Relaxed structures from a DFT study of these cases:
- a single Cu adatom on bare α-Al2O3(0001)
- a 2-atom Cu cluster on bare α-Al2O3(0001)
- a 3-atom Cu cluster on bare α-Al2O3(0001)
- a 4-atom Cu cluster on bare α-Al2O3(0001)
- a 5-atom Cu cluster on bare α-Al2O3(0001)
- a 6-atom Cu cluster on bare α-Al2O3(0001)

They can include metastable forms and reference structures, such as a clean host or a free molecule. Learned potentials proposed many of the starting structures, and made any amorphous part.

A slab (Al56CuO84, net moment 1 μB), relaxed in r2SCAN+rVV10 with the first 35 atoms held:
141
Lattice="12.5758 0 0 -6.2879 10.891 0 0 0 25.3" pbc="T T F"
Al 0.001 0 2
Al 8.085 1.556 2
Al 3.594 3.112 2
Al -0.897 4.668 2
Al 7.187 6.224 2
Al 2.696 7.78 2
Al -1.796 9.336 2
O 11.002 0.59 2.137
O 1.299 1.069 2.137
O 3.871 1.453 2.137
O 6.511 2.146 2.137
O 9.383 2.625 2.137
O -0.621 3.009 2.137
O 2.019 3.702 2.137
O 4.892 4.181 2.137
O 7.464 4.565 2.137
O -2.472 5.258 2.137
O 0.401 5.737 2.137
O 2.972 6.121 2.137
O 5.612 6.814 2.137
O -4.091 7.293 2.137
O -1.519 7.677 2.137
O 1.121 8.369 2.137
O 3.994 8.848 2.137
O 6.565 9.233 2.137
O -3.37 9.925 2.137
O -0.498 10.404 2.137
O 2.074 10.789 2.137
Al 5.39 1.038 3.002
Al 0.899 2.593 3.002
Al 8.984 4.149 3.002
Al 4.492 5.705 3.002
Al 0.001 7.261 3.002
Al -4.49 8.817 3.002
Al 3.594 10.373 3.002
Al 2.693 0.52 3.286
Al 10.781 2.073 3.285
Al 6.289 3.632 3.284
Al 1.798 5.186 3.284
Al -2.696 6.742 3.284
Al 5.391 8.3 3.286
Al 0.901 9.854 3.282
O 4.277 0.062 4.285
O 6.785 0.566 4.279
O 9.597 0.934 4.276
O -0.208 1.621 4.276
O 2.307 2.118 4.284
O 5.102 2.49 4.286
O 7.863 3.17 4.287
O 10.383 3.673 4.28
O 0.612 4.047 4.282
O 3.38 4.73 4.28
O 5.895 5.229 4.282
O 8.693 5.599 4.282
O -1.113 6.286 4.283
O 1.401 6.785 4.277
O 4.207 7.152 4.275
O 6.973 7.841 4.283
O -3.089 8.338 4.283
O -0.292 8.716 4.285
O 2.479 9.397 4.276
O 4.998 9.895 4.279
O -4.778 10.268 4.284
Al -0.001 0.005 5.179
Al 8.093 1.55 5.168
Al 3.594 3.121 5.18
Al -0.899 4.664 5.177
Al 7.185 6.224 5.18
Al 2.704 7.78 5.163
Al -1.806 9.333 5.177
Al 5.386 1.044 5.567
Al 0.901 2.592 5.586
Al 8.982 4.149 5.587
Al 4.496 5.709 5.587
Al -0.001 7.255 5.574
Al -4.498 8.817 5.589
Al 3.605 10.372 5.609
O 8.351 0.117 6.442
O 11.197 0.486 6.454
O 1.119 0.977 6.479
O 3.893 1.656 6.494
O 6.663 2.01 6.52
O 9.193 2.528 6.469
O -0.609 3.218 6.477
O 2.197 3.59 6.478
O 4.707 4.089 6.478
O 7.473 4.77 6.482
O -2.298 5.146 6.477
O 0.216 5.647 6.48
O 2.982 6.328 6.472
O 5.786 6.703 6.484
O 8.302 7.199 6.483
O -1.496 7.89 6.493
O 1.292 8.254 6.46
O 3.808 8.736 6.457
O 6.573 9.44 6.486
O -3.193 9.808 6.478
O -0.677 10.326 6.491
Al 0.92 9.847 7.388
Al 2.683 0.518 7.48
Al 10.784 2.058 7.471
Al 6.291 3.639 7.486
Al 1.799 5.193 7.473
Al -2.698 6.738 7.48
Al 5.377 8.318 7.49
Al 2.714 7.786 7.738
Al 8.119 1.547 7.753
Al 3.59 3.124 7.763
Al -0.9 4.662 7.757
Al 7.183 6.231 7.761
Al -1.796 9.334 7.768
Al 6.265 10.889 7.766
O 2.32 9.346 8.546
Al 5.385 1.056 8.628
O 9.629 1.108 8.578
O -0.395 1.53 8.626
O 2.474 2.009 8.623
O 5.112 2.717 8.627
O 7.693 3.067 8.622
O -2.021 3.555 8.618
O 0.625 4.258 8.62
O 3.193 4.649 8.623
O 6.069 5.121 8.63
O 8.704 5.803 8.624
O -1.299 6.191 8.621
O 1.582 6.69 8.611
O 4.212 7.369 8.629
O 6.784 7.754 8.628
O -2.916 8.228 8.629
O -0.248 8.932 8.63
O 5.138 9.796 8.63
O -4.775 10.476 8.622
O -2.194 10.86 8.618
O 6.976 0.43 8.66
Al 0.001 7.258 8.739
Al 0.901 2.598 8.774
Al 8.983 4.145 8.782
Al 4.494 5.712 8.782
Al -4.493 8.82 8.777
Al 3.61 10.391 9.134
Cu 1.505 10.23 10.287

A slab (Al56CuO84, net moment 1 μB), relaxed in r2SCAN+rVV10 with the first 35 atoms held:
141
Lattice="12.5758 0 0 -6.2879 10.891 0 0 0 25.3" pbc="T T F"
Al 0.001 0 2
Al 8.085 1.556 2
Al 3.594 3.112 2
Al -0.897 4.668 2
Al 7.187 6.224 2
Al 2.696 7.78 2
Al -1.796 9.336 2
O 11.002 0.59 2.137
O 1.299 1.069 2.137
O 3.871 1.453 2.137
O 6.511 2.146 2.137
O 9.383 2.625 2.137
O -0.621 3.009 2.137
O 2.019 3.702 2.137
O 4.892 4.181 2.137
O 7.464 4.565 2.137
O -2.472 5.258 2.137
O 0.401 5.737 2.137
O 2.972 6.121 2.137
O 5.612 6.814 2.137
O -4.091 7.293 2.137
O -1.519 7.677 2.137
O 1.121 8.369 2.137
O 3.994 8.848 2.137
O 6.565 9.233 2.137
O -3.37 9.925 2.137
O -0.498 10.404 2.137
O 2.074 10.789 2.137
Al 5.39 1.038 3.002
Al 0.899 2.593 3.002
Al 8.984 4.149 3.002
Al 4.492 5.705 3.002
Al 0.001 7.261 3.002
Al -4.49 8.817 3.002
Al 3.594 10.373 3.002
Al 2.698 0.521 3.285
Al 10.78 2.077 3.283
Al 6.287 3.631 3.284
Al 1.799 5.186 3.285
Al -2.692 6.741 3.283
Al 5.388 8.297 3.282
Al 0.899 9.854 3.283
O 4.274 0.054 4.285
O 6.792 0.559 4.281
O 9.595 0.933 4.283
O -0.217 1.621 4.282
O 2.299 2.117 4.282
O 5.102 2.481 4.275
O 7.872 3.176 4.28
O 10.384 3.677 4.282
O 0.61 4.045 4.283
O 3.377 4.728 4.278
O 5.892 5.226 4.275
O 8.695 5.612 4.288
O -1.113 6.285 4.281
O 1.397 6.785 4.274
O 4.205 7.158 4.276
O 6.98 7.844 4.28
O -3.089 8.341 4.287
O -0.286 8.712 4.279
O 2.482 9.398 4.276
O 5.003 9.899 4.286
O -4.779 10.268 4.285
Al 0.004 0.014 5.179
Al 8.082 1.559 5.176
Al 3.598 3.111 5.179
Al -0.896 4.67 5.18
Al 7.174 6.22 5.169
Al 2.692 7.772 5.164
Al -1.786 9.329 5.182
Al 5.388 1.036 5.586
Al 0.903 2.601 5.588
Al 8.985 4.152 5.586
Al 4.485 5.696 5.609
Al 0.004 7.256 5.587
Al -4.484 8.819 5.557
Al 3.59 10.377 5.575
O 5.808 6.711 6.442
O 8.376 0.103 6.479
O 11.178 0.464 6.49
O 1.108 0.976 6.476
O 3.88 1.655 6.478
O 6.685 2.032 6.475
O 9.2 2.53 6.476
O -0.611 3.215 6.482
O 2.196 3.592 6.486
O 4.705 4.064 6.453
O 7.475 4.781 6.467
O -2.299 5.149 6.482
O 0.218 5.641 6.483
O 2.967 6.338 6.455
O 8.291 7.241 6.533
O -1.504 7.882 6.476
O 1.296 8.258 6.472
O 3.808 8.757 6.459
O 6.594 9.421 6.5
O -3.214 9.8 6.501
O -0.684 10.305 6.478
Al 5.368 8.281 7.396
Al 2.7 0.534 7.484
Al 10.779 2.08 7.479
Al 6.271 3.635 7.471
Al 1.822 5.189 7.49
Al -2.683 6.736 7.492
Al 0.905 9.849 7.473
Al 2.693 7.76 7.74
Al -0.001 0.003 7.771
Al 8.082 1.561 7.756
Al 3.604 3.136 7.766
Al -0.888 4.667 7.761
Al 7.16 6.195 7.755
Al -1.78 9.332 7.768
O 4.237 7.321 8.547
Al -4.471 8.811 8.534
O 6.969 0.443 8.62
O 9.606 1.141 8.62
O -0.398 1.526 8.63
O 2.479 2.012 8.624
O 5.116 2.69 8.625
O 7.683 3.085 8.616
O -2.02 3.563 8.623
O 0.63 4.252 8.628
O 3.222 4.658 8.629
O 6.024 5.109 8.576
O 8.692 5.805 8.622
O -1.29 6.186 8.632
O 1.582 6.671 8.629
O -2.895 8.217 8.624
O -0.261 8.914 8.625
O 2.308 9.289 8.611
O 5.165 9.754 8.626
O -4.766 10.475 8.612
O -2.189 10.858 8.621
O 6.766 7.745 8.661
Al 3.591 10.373 8.745
Al 5.395 1.034 8.778
Al 0.904 2.594 8.781
Al 8.981 4.151 8.784
Al 0.007 7.255 8.786
Al 4.499 5.686 9.135
Cu 5.5 7.54 10.306

A slab (Al56CuO84, net moment 1 μB), relaxed in r2SCAN+rVV10 with the first 35 atoms held:
141
Lattice="12.5758 0 0 -6.2879 10.891 0 0 0 25.3" pbc="T T F"
Al 0.001 0 2
Al 8.085 1.556 2
Al 3.594 3.112 2
Al -0.897 4.668 2
Al 7.187 6.224 2
Al 2.696 7.78 2
Al -1.796 9.336 2
O 11.002 0.59 2.137
O 1.299 1.069 2.137
O 3.871 1.453 2.137
O 6.511 2.146 2.137
O 9.383 2.625 2.137
O -0.621 3.009 2.137
O 2.019 3.702 2.137
O 4.892 4.181 2.137
O 7.464 4.565 2.137
O -2.472 5.258 2.137
O 0.401 5.737 2.137
O 2.972 6.121 2.137
O 5.612 6.814 2.137
O -4.091 7.293 2.137
O -1.519 7.677 2.137
O 1.121 8.369 2.137
O 3.994 8.848 2.137
O 6.565 9.233 2.137
O -3.37 9.925 2.137
O -0.498 10.404 2.137
O 2.074 10.789 2.137
Al 5.39 1.038 3.002
Al 0.899 2.593 3.002
Al 8.984 4.149 3.002
Al 4.492 5.705 3.002
Al 0.001 7.261 3.002
Al -4.49 8.817 3.002
Al 3.594 10.373 3.002
Al 2.695 0.518 3.284
Al 10.781 2.074 3.284
Al 6.288 3.632 3.281
Al 1.799 5.188 3.284
Al -2.693 6.743 3.282
Al 5.389 8.298 3.285
Al 0.899 9.852 3.285
O 4.277 0.061 4.285
O 6.792 0.559 4.285
O 9.596 0.936 4.285
O -0.213 1.617 4.283
O 2.304 2.114 4.284
O 5.103 2.483 4.278
O 7.872 3.17 4.284
O 10.385 3.672 4.285
O 0.611 4.044 4.281
O 3.377 4.731 4.277
O 5.895 5.227 4.277
O 8.697 5.601 4.278
O -1.115 6.285 4.283
O 1.396 6.787 4.277
O 4.204 7.16 4.28
O 6.974 7.847 4.275
O -3.09 8.341 4.281
O -0.29 8.715 4.282
O 2.481 9.399 4.285
O 4.995 9.898 4.284
O -4.778 10.27 4.283
Al 0.001 -0.001 5.18
Al 8.089 1.551 5.176
Al 3.595 3.116 5.168
Al -0.893 4.669 5.178
Al 7.183 6.231 5.161
Al 2.693 7.776 5.179
Al -1.798 9.332 5.178
Al 5.386 1.03 5.577
Al 0.9 2.594 5.586
Al 8.991 4.152 5.575
Al 4.486 5.714 5.608
Al 0.002 7.262 5.585
Al -4.493 8.82 5.587
Al 3.596 10.367 5.589
O 4.708 4.063 6.441
O 8.373 0.11 6.482
O 11.174 0.478 6.484
O 1.116 0.976 6.481
O 3.899 1.659 6.502
O 6.68 2.033 6.48
O 9.189 2.542 6.498
O -0.611 3.216 6.478
O 2.196 3.589 6.472
O 7.478 4.77 6.461
O -2.302 5.143 6.482
O 0.215 5.643 6.479
O 2.966 6.341 6.456
O 5.803 6.707 6.458
O 8.303 7.199 6.473
O -1.51 7.885 6.479
O 1.29 8.259 6.48
O 3.811 8.752 6.487
O 6.575 9.438 6.484
O -3.197 9.814 6.479
O -0.682 10.314 6.485
Al 6.281 3.642 7.377
Al 2.693 0.522 7.481
Al 10.786 2.074 7.482
Al 1.813 5.197 7.474
Al -2.697 6.743 7.474
Al 5.381 8.277 7.491
Al 0.903 9.846 7.478
Al 7.176 6.238 7.733
Al 8.083 1.559 7.767
Al 3.59 3.142 7.752
Al -0.888 4.669 7.759
Al 2.71 7.761 7.766
Al -1.801 9.332 7.759
Al 6.287 10.884 7.762
O 6.018 5.115 8.543
O 6.962 0.453 8.625
O 9.602 1.142 8.632
O -0.393 1.524 8.626
O 2.485 2.016 8.624
O 5.128 2.713 8.648
O 7.658 3.102 8.641
O -2.012 3.559 8.626
O 0.63 4.252 8.621
O 3.213 4.669 8.584
O 8.687 5.806 8.612
O -1.302 6.192 8.622
O 1.571 6.673 8.629
O 4.22 7.329 8.631
O 6.786 7.741 8.63
O -2.923 8.225 8.623
O -0.28 8.921 8.625
O 2.298 9.298 8.623
O 5.166 9.777 8.63
O -4.769 10.475 8.629
O -2.205 10.854 8.63
Al 5.38 1.029 8.732
Al 8.99 4.152 8.735
Al 0.906 2.595 8.777
Al -0.002 7.262 8.769
Al -4.496 8.816 8.778
Al 3.592 10.371 8.771
Al 4.465 5.709 9.135
Cu 5.831 4.076 10.277

A slab (Al56CuO84, net moment 1 μB), relaxed in r2SCAN+rVV10 with the first 35 atoms held:
141
Lattice="12.5758 0 0 -6.2879 10.891 0 0 0 25.3" pbc="T T F"
Al 0.001 0 2
Al 8.085 1.556 2
Al 3.594 3.112 2
Al -0.897 4.668 2
Al 7.187 6.224 2
Al 2.696 7.78 2
Al -1.796 9.336 2
O 11.002 0.59 2.137
O 1.299 1.069 2.137
O 3.871 1.453 2.137
O 6.511 2.146 2.137
O 9.383 2.625 2.137
O -0.621 3.009 2.137
O 2.019 3.702 2.137
O 4.892 4.181 2.137
O 7.464 4.565 2.137
O -2.472 5.258 2.137
O 0.401 5.737 2.137
O 2.972 6.121 2.137
O 5.612 6.814 2.137
O -4.091 7.293 2.137
O -1.519 7.677 2.137
O 1.121 8.369 2.137
O 3.994 8.848 2.137
O 6.565 9.233 2.137
O -3.37 9.925 2.137
O -0.498 10.404 2.137
O 2.074 10.789 2.137
Al 5.39 1.038 3.002
Al 0.899 2.593 3.002
Al 8.984 4.149 3.002
Al 4.492 5.705 3.002
Al 0.001 7.261 3.002
Al -4.49 8.817 3.002
Al 3.594 10.373 3.002
Al 2.694 0.517 3.282
Al 10.779 2.075 3.283
Al 6.291 3.632 3.285
Al 1.797 5.188 3.284
Al -2.696 6.742 3.284
Al 5.392 8.297 3.285
Al 0.9 9.853 3.283
O 4.283 0.066 4.279
O 6.792 0.561 4.286
O 9.594 0.933 4.28
O -0.214 1.619 4.277
O 2.305 2.119 4.285
O 5.103 2.49 4.285
O 7.869 3.169 4.283
O 10.386 3.671 4.282
O 0.612 4.046 4.284
O 3.376 4.731 4.284
O 5.892 5.228 4.284
O 8.696 5.594 4.277
O -1.111 6.287 4.281
O 1.402 6.786 4.283
O 4.203 7.156 4.284
O 6.969 7.84 4.28
O -3.09 8.338 4.276
O -0.286 8.72 4.286
O 2.479 9.397 4.282
O 4.99 9.895 4.275
O -4.777 10.271 4.277
Al 8.091 1.553 5.179
Al 3.597 3.12 5.177
Al -0.9 4.671 5.177
Al 7.192 6.223 5.179
Al 2.696 7.781 5.18
Al -1.803 9.333 5.169
Al 6.284 10.884 5.163
Al 5.399 1.038 5.571
Al 0.894 2.598 5.574
Al 8.982 4.149 5.586
Al 4.497 5.711 5.589
Al 0.001 7.263 5.586
Al -4.496 8.808 5.608
Al 3.594 10.368 5.586
O -3.176 9.825 6.442
O 8.374 0.103 6.478
O 11.175 0.478 6.473
O 1.114 0.98 6.46
O 3.889 1.652 6.487
O 6.677 2.028 6.491
O 9.199 2.528 6.478
O -0.606 3.214 6.481
O 2.19 3.575 6.495
O 4.702 4.085 6.48
O 7.474 4.767 6.48
O -2.298 5.144 6.478
O 0.217 5.642 6.477
O 2.983 6.326 6.483
O 5.787 6.703 6.487
O 8.298 7.176 6.455
O -1.509 7.889 6.47
O 1.294 8.259 6.482
O 3.811 8.754 6.484
O 6.561 9.45 6.457
O -0.691 10.335 6.513
Al 2.682 0.505 7.384
Al 10.784 2.07 7.474
Al 6.294 3.641 7.479
Al 1.795 5.193 7.481
Al -2.711 6.749 7.473
Al 5.414 8.3 7.491
Al 0.902 9.849 7.485
Al 6.285 10.873 7.737
Al 8.096 1.553 7.761
Al 3.593 3.111 7.767
Al -0.902 4.674 7.758
Al 7.196 6.246 7.766
Al 2.704 7.78 7.761
Al -1.821 9.313 7.753
O -4.742 10.432 8.545
O 6.981 0.44 8.629
O 9.614 1.135 8.623
O -0.387 1.509 8.612
O 2.471 1.971 8.634
O 5.112 2.694 8.621
O 7.689 3.077 8.625
O -2.015 3.555 8.622
O 0.622 4.255 8.623
O 3.195 4.634 8.631
O 6.071 5.121 8.623
O 8.708 5.803 8.628
O -1.3 6.198 8.62
O 1.573 6.676 8.625
O 4.222 7.364 8.63
O 6.815 7.769 8.63
O -2.956 8.224 8.581
O -0.292 8.922 8.624
O 2.299 9.301 8.63
O 5.176 9.784 8.631
Al 5.407 1.033 8.67
Al 0.895 2.596 8.736
O -2.218 10.861 8.658
Al 8.986 4.146 8.773
Al 4.496 5.705 8.775
Al -0.003 7.265 8.78
Al 3.599 10.368 8.78
Al -4.482 8.792 9.137
Cu -3.637 10.732 10.283

A slab (Al56CuO84, net moment 1 μB), relaxed in PBEsol with the first 35 atoms held:
141
Lattice="12.5758 0 0 -6.2879 10.891 0 0 0 25.3" pbc="T T F"
Al 0.001 0 2
Al 8.085 1.556 2
Al 3.594 3.112 2
Al -0.897 4.668 2
Al 7.187 6.224 2
Al 2.696 7.78 2
Al -1.796 9.336 2
O 11.002 0.59 2.137
O 1.299 1.069 2.137
O 3.871 1.453 2.137
O 6.511 2.146 2.137
O 9.383 2.625 2.137
O -0.621 3.009 2.137
O 2.019 3.702 2.137
O 4.892 4.181 2.137
O 7.464 4.565 2.137
O -2.472 5.258 2.137
O 0.401 5.737 2.137
O 2.972 6.121 2.137
O 5.612 6.814 2.137
O -4.091 7.293 2.137
O -1.519 7.677 2.137
O 1.121 8.369 2.137
O 3.994 8.848 2.137
O 6.565 9.233 2.137
O -3.37 9.925 2.137
O -0.498 10.404 2.137
O 2.074 10.789 2.137
Al 5.39 1.038 3.002
Al 0.899 2.593 3.002
Al 8.984 4.149 3.002
Al 4.492 5.705 3.002
Al 0.001 7.261 3.002
Al -4.49 8.817 3.002
Al 3.594 10.373 3.002
Al 2.694 0.518 3.295
Al 10.782 2.074 3.295
Al 6.288 3.633 3.293
Al 1.799 5.188 3.296
Al -2.694 6.743 3.294
Al 5.389 8.298 3.296
Al 0.9 9.851 3.296
O 4.276 0.063 4.295
O 6.792 0.558 4.294
O 9.599 0.936 4.294
O -0.213 1.619 4.291
O 2.308 2.111 4.296
O 5.104 2.482 4.287
O 7.869 3.169 4.296
O 10.384 3.67 4.293
O 0.614 4.043 4.29
O 3.376 4.734 4.284
O 5.894 5.225 4.285
O 8.697 5.6 4.286
O -1.117 6.287 4.292
O 1.394 6.787 4.285
O 4.206 7.16 4.289
O 6.973 7.849 4.283
O -3.091 8.338 4.288
O -0.29 8.719 4.294
O 2.48 9.4 4.293
O 4.995 9.896 4.293
O -4.776 10.271 4.291
Al 0.002 -0.001 5.193
Al 8.092 1.548 5.192
Al 3.597 3.123 5.182
Al -0.892 4.668 5.19
Al 7.182 6.232 5.174
Al 2.692 7.776 5.191
Al -1.804 9.33 5.193
Al 5.387 1.03 5.575
Al 0.902 2.592 5.601
Al 8.989 4.152 5.585
Al 4.487 5.716 5.625
Al 0.002 7.263 5.6
Al -4.496 8.819 5.601
Al 3.598 10.366 5.603
O 8.377 0.109 6.497
O 11.175 0.479 6.501
O 1.119 0.974 6.499
O 3.918 1.649 6.543
O 6.666 2.027 6.511
O 9.188 2.544 6.519
O -0.609 3.214 6.495
O 2.199 3.587 6.488
O 4.707 4.062 6.455
O 7.479 4.768 6.481
O -2.304 5.141 6.501
O 0.215 5.643 6.495
O 2.963 6.342 6.47
O 5.805 6.71 6.473
O 8.303 7.199 6.49
O -1.511 7.886 6.497
O 1.29 8.261 6.498
O 3.812 8.752 6.506
O 6.574 9.437 6.503
O -3.2 9.811 6.495
O -0.682 10.327 6.516
Al 6.278 3.651 7.415
Al 2.688 0.517 7.515
Al 10.788 2.073 7.509
Al 1.813 5.2 7.497
Al -2.7 6.742 7.5
Al 5.38 8.274 7.518
Al 0.908 9.843 7.509
Al 8.087 1.556 7.798
Al 3.589 3.152 7.783
Al -0.888 4.668 7.783
Al 7.174 6.239 7.761
Al 2.713 7.757 7.791
Al -1.805 9.327 7.79
Al 6.284 10.883 7.786
O 6.969 0.443 8.649
Al 5.376 1.026 8.578
O 3.207 4.676 8.612
O 6.018 5.117 8.573
O 8.688 5.815 8.642
O 9.607 1.148 8.666
O -0.4 1.52 8.659
O 2.491 2.013 8.655
O 5.128 2.724 8.687
O 7.649 3.098 8.667
O -2.005 3.552 8.656
Al 8.989 4.152 8.704
O 0.632 4.262 8.652
O -1.31 6.188 8.653
O 1.578 6.666 8.663
O 4.222 7.333 8.662
O 6.777 7.739 8.665
O -2.918 8.215 8.659
O -0.279 8.926 8.656
O 2.291 9.29 8.658
O 5.173 9.771 8.664
O -4.772 10.484 8.666
O -2.22 10.845 8.66
Al 0.905 2.595 8.778
Al -0.003 7.26 8.77
Al -4.497 8.816 8.781
Al 3.592 10.367 8.773
Al 4.464 5.712 9.193
Cu 5.742 4.026 10.302

A slab (Al56CuO84, net moment 1 μB), relaxed in rev-vdW-DF2 with the first 35 atoms held:
141
Lattice="12.5758 0 0 -6.2879 10.891 0 0 0 25.3" pbc="T T F"
Al 0.001 0 2
Al 8.085 1.556 2
Al 3.594 3.112 2
Al -0.897 4.668 2
Al 7.187 6.224 2
Al 2.696 7.78 2
Al -1.796 9.336 2
O 11.002 0.59 2.137
O 1.299 1.069 2.137
O 3.871 1.453 2.137
O 6.511 2.146 2.137
O 9.383 2.625 2.137
O -0.621 3.009 2.137
O 2.019 3.702 2.137
O 4.892 4.181 2.137
O 7.464 4.565 2.137
O -2.472 5.258 2.137
O 0.401 5.737 2.137
O 2.972 6.121 2.137
O 5.612 6.814 2.137
O -4.091 7.293 2.137
O -1.519 7.677 2.137
O 1.121 8.369 2.137
O 3.994 8.848 2.137
O 6.565 9.233 2.137
O -3.37 9.925 2.137
O -0.498 10.404 2.137
O 2.074 10.789 2.137
Al 5.39 1.038 3.002
Al 0.899 2.593 3.002
Al 8.984 4.149 3.002
Al 4.492 5.705 3.002
Al 0.001 7.261 3.002
Al -4.49 8.817 3.002
Al 3.594 10.373 3.002
Al 2.695 0.518 3.303
Al 10.781 2.074 3.303
Al 6.288 3.632 3.301
Al 1.799 5.188 3.304
Al -2.693 6.743 3.302
Al 5.389 8.298 3.304
Al 0.899 9.852 3.304
O 4.274 0.063 4.303
O 6.792 0.557 4.303
O 9.598 0.937 4.304
O -0.216 1.618 4.302
O 2.304 2.111 4.303
O 5.105 2.484 4.297
O 7.869 3.171 4.303
O 10.385 3.67 4.303
O 0.613 4.045 4.299
O 3.375 4.732 4.295
O 5.895 5.225 4.295
O 8.699 5.603 4.297
O -1.117 6.286 4.301
O 1.397 6.785 4.296
O 4.207 7.161 4.299
O 6.972 7.847 4.295
O -3.09 8.338 4.3
O -0.288 8.716 4.301
O 2.478 9.4 4.303
O 4.995 9.895 4.303
O -4.777 10.271 4.302
Al 0.001 -0.001 5.203
Al 8.088 1.551 5.2
Al 3.595 3.116 5.193
Al -0.893 4.669 5.201
Al 7.183 6.23 5.186
Al 2.693 7.776 5.202
Al -1.799 9.332 5.201
Al 5.386 1.03 5.61
Al 0.901 2.593 5.618
Al 8.991 4.151 5.607
Al 4.487 5.713 5.638
Al 0.002 7.262 5.617
Al -4.494 8.819 5.619
Al 3.596 10.367 5.621
O 8.37 0.108 6.518
O 11.174 0.481 6.52
O 1.119 0.973 6.518
O 3.895 1.658 6.539
O 6.68 2.035 6.518
O 9.193 2.539 6.533
O -0.613 3.215 6.514
O 2.196 3.591 6.508
O 4.71 4.064 6.479
O 7.475 4.77 6.499
O -2.301 5.147 6.518
O 0.218 5.641 6.515
O 2.964 6.339 6.493
O 5.801 6.709 6.497
O 8.305 7.197 6.51
O -1.513 7.883 6.515
O 1.291 8.262 6.517
O 3.813 8.751 6.523
O 6.572 9.436 6.521
O -3.197 9.817 6.516
O -0.68 10.312 6.522
Al 6.281 3.643 7.429
Al 2.693 0.523 7.523
Al 10.786 2.074 7.523
Al 1.813 5.196 7.517
Al -2.698 6.743 7.516
Al 5.381 8.278 7.534
Al 0.903 9.846 7.519
Al 8.084 1.558 7.811
Al 3.591 3.143 7.799
Al -0.888 4.669 7.802
Al 7.176 6.236 7.782
Al 2.71 7.763 7.811
Al -1.801 9.332 7.803
Al 6.287 10.884 7.806
O 3.208 4.668 8.644
O 6.02 5.113 8.61
O 6.967 0.45 8.687
O 9.602 1.147 8.693
O -0.397 1.521 8.687
O 2.489 2.013 8.687
O 5.127 2.717 8.712
O 7.658 3.098 8.7
O -2.006 3.556 8.687
O 0.629 4.258 8.683
O 8.689 5.811 8.675
O -1.306 6.189 8.684
O 1.575 6.671 8.691
O 4.22 7.336 8.689
O 6.782 7.738 8.693
O -2.918 8.222 8.685
O -0.28 8.926 8.688
O 2.293 9.296 8.684
O 5.171 9.776 8.692
O -4.768 10.481 8.691
O -2.209 10.85 8.691
Al 5.381 1.028 8.818
Al 8.992 4.152 8.821
Al 0.906 2.595 8.86
Al -0.003 7.262 8.853
Al -4.496 8.816 8.86
Al 3.593 10.37 8.856
Al 4.461 5.713 9.21
Cu 5.829 4.086 10.396
